Relaxed surfaces of InSBr (Pbca)

Miller indices refer to the conventional cell with roughly a = 7.0 Å, b = 6.5 Å, c = 18.4 Å. A slab's termination, or an adsorbate's site, needn't be the most stable one. Unless it was free, the lattice is the bulk crystal's, which may come from another functional.

A (001) slab (8 Br, 8 In and 8 S atoms), relaxed in r2SCAN:
24
Lattice="6.5095 0 0 0 6.9019 0 0 0 28.8327" pbc="T T F"
Br 4.851 0.492 7.119
Br 1.597 2.959 7.119
In 2.489 4.002 9.162
S 4.998 3.955 9.163
S 1.744 6.398 9.163
In 5.744 6.351 9.162
In 2.49 0.549 11.312
S 4.998 0.505 11.312
S 1.743 2.946 11.312
In 5.745 2.902 11.312
Br 4.816 3.978 13.323
Br 1.561 6.375 13.323
Br 4.949 0.527 15.51
Br 1.694 2.924 15.51
In 0.764 4 17.521
S 4.767 3.956 17.521
S 1.512 6.396 17.521
In 4.019 6.352 17.521
S 4.766 0.504 19.669
In 0.766 0.551 19.671
S 1.511 2.947 19.669
In 4.021 2.9 19.671
Br 4.913 3.943 21.714
Br 1.658 6.41 21.714
